Relaxed surfaces of KNaTeO3 (P-3)

Miller indices refer to the conventional cell with roughly a = 6.1 Å, c = 6.9 Å. A slab's termination, or an adsorbate's site, needn't be the most stable one. Unless it was free, the lattice is the bulk crystal's, which may come from another functional.

A (0001) slab (8 K, 8 Na, 24 O and 8 Te atoms), relaxed in r2SCAN with the first 22 atoms held:
48
Lattice="6.0324 0 0 0 10.4485 0 0 0 29.1794" pbc="T T F"
Na 0 3.483 11.96
Na 3.016 8.707 11.96
O 3.869 0.326 12.736
O 1.364 1.71 12.736
O 3.815 3.187 12.736
O 0.853 5.551 12.736
O 4.381 6.935 12.736
O 0.799 8.412 12.736
Te 3.016 1.741 13.599
Te 0 6.966 13.599
K 0 0 14.59
K 3.016 5.224 14.59
Te 0 3.483 15.581
Te 3.016 8.707 15.581
O 5.233 2.037 16.444
O 1.652 3.514 16.444
O 5.18 4.898 16.444
O 2.217 7.261 16.444
O 4.668 8.738 16.444
O 2.164 10.122 16.444
Na 3.016 1.741 17.219
Na 0 6.966 17.219
K 5.876 0.077 7.909
Te 2.933 8.597 8.736
Te 0.008 3.6 8.806
O 2.156 10.257 9.094
O 5.075 2.07 9.29
O 4.617 8.818 9.513
O 5.237 4.912 9.828
O 1.498 3.307 9.856
O 2.099 7.571 10.017
Na 3.027 1.728 10.264
Na 5.929 7 10.515
K 2.943 5.203 11.072
K 0.044 0.039 11.164
K 2.972 5.185 18.015
K 0.073 0.021 18.107
Na 3.12 8.673 18.664
Na 6.021 3.497 18.915
O 0.917 8.102 19.163
O 1.518 1.917 19.324
O 3.812 0.313 19.352
O 4.431 6.855 19.666
O 3.973 3.155 19.889
O 0.86 5.416 20.085
Te 3.008 1.624 20.373
Te 0.083 7.076 20.443
K 3.173 5.148 21.27

A (0001) slab (4 K, 4 Na, 12 O and 4 Te atoms), relaxed in r2SCAN with the first 10 atoms held:
24
Lattice="6.0324 0 0 -3.0162 5.2242 0 0 0 28.1882" pbc="T T F"
Na 0 3.483 11.96
O 3.869 0.326 12.736
O 1.364 1.71 12.736
O 3.815 3.187 12.736
Te 3.016 1.741 13.599
K 0 0 14.59
Te 0 3.483 15.581
O -0.799 2.037 16.444
O 1.652 3.514 16.444
O -0.853 4.898 16.444
K 0 0 8.055
Te 0 3.483 8.715
O -0.812 2.029 9.541
O 1.665 3.507 9.541
O -0.853 4.913 9.541
Na 3.016 1.741 10.563
K 0 0 11.346
Na 3.016 1.741 17.376
K 0 0 18.298
Na 0 3.483 18.888
O 3.706 0.291 19.444
O 1.415 1.869 19.444
O 3.928 3.064 19.444
Te 3.016 1.741 20.362

A (11-22) slab (10 K, 10 Na, 30 O and 10 Te atoms), relaxed in r2SCAN with the first 28 atoms held:
60
Lattice="9.0974 0 0 0 10.4485 0 0 0 29.1205" pbc="T T F"
K 4 0 12.303
O 1.935 1.71 12.31
K 8.549 5.224 12.303
O 6.066 8.738 12.295
O 2.274 5.551 12.693
O 2.309 8.412 12.733
Na 3.42 3.483 12.817
Te 7.807 8.707 12.96
Te 2.193 6.966 13.903
Na 6.58 1.741 14.046
O 7.691 7.261 14.13
O 7.726 10.122 14.17
K 1.451 0 14.56
O 8.066 3.514 14.553
K 6 5.224 14.56
O 3.935 6.935 14.567
O 4.274 0.326 14.95
O 4.309 3.187 14.99
Na 5.42 8.707 15.074
Te 0.71 3.483 15.217
Te 4.193 1.741 16.161
Na 8.58 6.966 16.304
O 0.594 2.037 16.388
O 0.629 4.898 16.428
K 8 0 16.818
O 5.935 1.71 16.825
K 3.451 5.224 16.818
O 0.968 8.738 16.811
Te 3.58 8.634 8.55
O 2.126 7.677 9.192
O 4.986 7.841 9.449
O 3.406 10.177 9.616
Na 2.471 1.755 9.904
K 2.106 5.229 9.971
K 6.472 10.143 9.997
O 3.913 3.426 10.385
O 0.016 0.436 10.601
O 0.369 3.288 10.587
Te 5.757 3.436 10.608
Na 1.462 9.166 10.747
Na 4.831 6.947 11.57
O 5.919 1.955 11.737
Te 0.13 1.878 11.776
O 5.893 4.834 11.839
O 6.108 5.614 17.282
Te 2.773 8.571 17.345
O 6.081 8.493 17.384
Na 7.169 3.501 17.55
Na 1.441 1.282 18.374
Te 6.243 7.012 18.513
O 2.534 7.16 18.534
O 2.887 10.012 18.519
O 8.088 7.022 18.735
K 5.528 0.306 19.123
K 0.797 5.22 19.149
Na 0.432 8.693 19.216
O 8.595 0.271 19.505
O 7.014 2.607 19.671
O 0.777 2.772 19.928
Te 8.421 1.815 20.57

A (11-20) slab (8 K, 8 Na, 24 O and 8 Te atoms), relaxed in r2SCAN with the first 18 atoms held:
48
Lattice="6.8097 0 0 0 10.4485 0 0 0 27.3374" pbc="T T F"
K 0 0 12.161
K 3.405 0 12.161
Te 2.414 3.483 12.161
Na 6.034 3.483 12.161
Na 0.775 6.966 12.161
Te 4.396 6.966 12.161
O 1.551 2.037 12.96
O 1.551 4.898 13.013
O 1.551 8.738 13.525
O 5.259 6.935 13.812
O 5.259 0.326 14.324
O 5.259 3.187 14.378
Na 0.775 1.741 15.177
Te 4.396 1.741 15.177
K 0 5.224 15.177
K 3.405 5.224 15.177
Te 2.414 8.707 15.177
Na 6.034 8.707 15.177
O 5.606 3.172 8.523
Te 2.119 8.619 8.673
O 6.092 0.355 8.894
O 3.656 7.586 8.88
Te 4.748 1.624 9.099
K 3.684 5.011 9.207
K 0.128 5.193 9.22
Na 1.152 1.54 9.315
Na 5.611 8.64 9.387
O 0.918 7.599 9.676
O 2.386 10.075 9.802
O 1.61 3.494 10.465
O 4.884 1.864 10.947
O 5.38 5.637 11.273
O 5.229 8.502 11.569
O 1.581 7.17 15.769
O 1.429 10.036 16.065
O 1.925 3.36 16.39
O 5.2 1.731 16.873
O 4.424 5.598 17.535
O 5.891 8.073 17.662
Na 5.657 3.684 18.022
Na 1.199 7.032 17.95
K 6.682 0.032 18.118
K 3.126 0.213 18.131
Te 2.061 3.6 18.238
O 0.718 4.869 18.443
O 3.154 8.086 18.457
Te 4.69 7.054 18.664
O 1.204 2.052 18.815
